Relaxed structures: In0.8125Al0.1875As/AlAs0.0625Sb0.9375 on InAs(001)

Each layer is strained to the substrate's lattice, and an alloy is one quasirandom cell.

A superlattice of the two layers (Al29As26In19Sb22), relaxed in r2SCAN:
96
Lattice="8.6069 0 0 0 8.6069 0 0 0 36.2653" pbc="T T T"
In 0.001 4.328 0.677
Al 4.299 4.33 0.706
In 4.328 8.582 0.725
In 8.574 8.58 0.79
As 2.247 4.309 2.094
As 6.36 4.411 2.143
As 2.174 8.604 2.232
As 6.423 8.5 2.328
In 2.196 2.193 3.675
In 6.415 2.2 3.661
In 2.191 6.416 3.683
Al 6.416 6.407 3.671
As 8.504 6.434 5.038
As -0.001 2.16 5.123
As 4.309 2.255 5.247
As 4.409 6.343 5.16
Al 4.323 4.318 6.615
In 8.591 4.319 6.613
In 4.322 8.583 6.615
In 8.587 8.581 6.609
As 2.257 4.313 8.007
As 6.352 4.301 8.034
As 2.162 8.598 8.129
As 6.445 -0.001 8.157
In 2.197 2.196 9.617
In 6.417 2.194 9.618
In 2.196 6.411 9.61
In 6.414 6.411 9.611
As 8.598 2.175 11.093
As 8.605 6.427 11.064
As 4.322 2.26 11.228
As 4.309 6.345 11.201
Al 4.331 4.32 12.639
In 8.573 4.319 12.63
In 4.324 8.591 12.614
In 8.582 8.588 12.571
As 2.25 4.305 13.989
As 2.139 0.001 14.062
As 6.353 4.401 14.13
As 6.464 8.505 14.157
In 2.168 2.173 15.536
In 2.167 6.436 15.537
In 6.438 2.142 15.577
Al 6.438 6.463 15.571
As 4.384 6.479 17.018
As 8.524 6.458 16.982
As 0.02 2.148 17.075
As 4.283 2.131 17.112
Al 4.314 4.325 18.318
Al 8.594 4.323 18.308
Al 0.076 8.588 18.363
Al 4.224 8.589 18.402
Sb 2.148 4.326 19.839
As 2.142 8.586 19.808
Sb 6.457 4.304 19.873
Sb 6.464 8.605 19.859
Al 2.148 2.042 21.261
Al 2.147 6.567 21.299
Al 6.458 2.145 21.405
Al 6.458 6.462 21.409
Sb 0.036 2.135 22.902
Sb 4.267 2.133 22.896
Sb 0.028 6.474 22.917
Sb 4.275 6.475 22.911
Al 0.005 0.004 24.483
Al 4.299 0.004 24.481
Al 0.021 4.301 24.458
Al 4.283 4.301 24.456
Sb 2.152 0.001 26.037
Sb 6.455 0.002 26.03
Sb 2.151 4.305 26.039
Sb 6.457 4.303 26.029
Al 6.458 2.137 27.606
Al 2.15 2.151 27.587
Al 2.15 6.458 27.59
Al 6.458 6.473 27.609
Sb 0.016 2.123 29.163
Sb 4.288 2.132 29.151
Sb 0.017 6.486 29.172
Sb 4.287 6.478 29.159
Al 0.009 4.3 30.673
Al 4.296 4.3 30.673
Al 0.106 0.007 30.793
Al 4.198 0.007 30.758
As 2.172 0.014 32.238
Sb 6.436 0.007 32.227
Sb 2.152 4.293 32.232
Sb 6.456 4.299 32.211
Al 2.172 2.053 33.721
Al 2.172 6.558 33.669
Al 6.436 2.157 33.781
Al 6.435 6.452 33.761
Sb 0.023 6.499 35.215
Sb 0.006 2.109 35.268
Sb 4.298 2.222 35.341
Sb 4.278 6.386 35.289
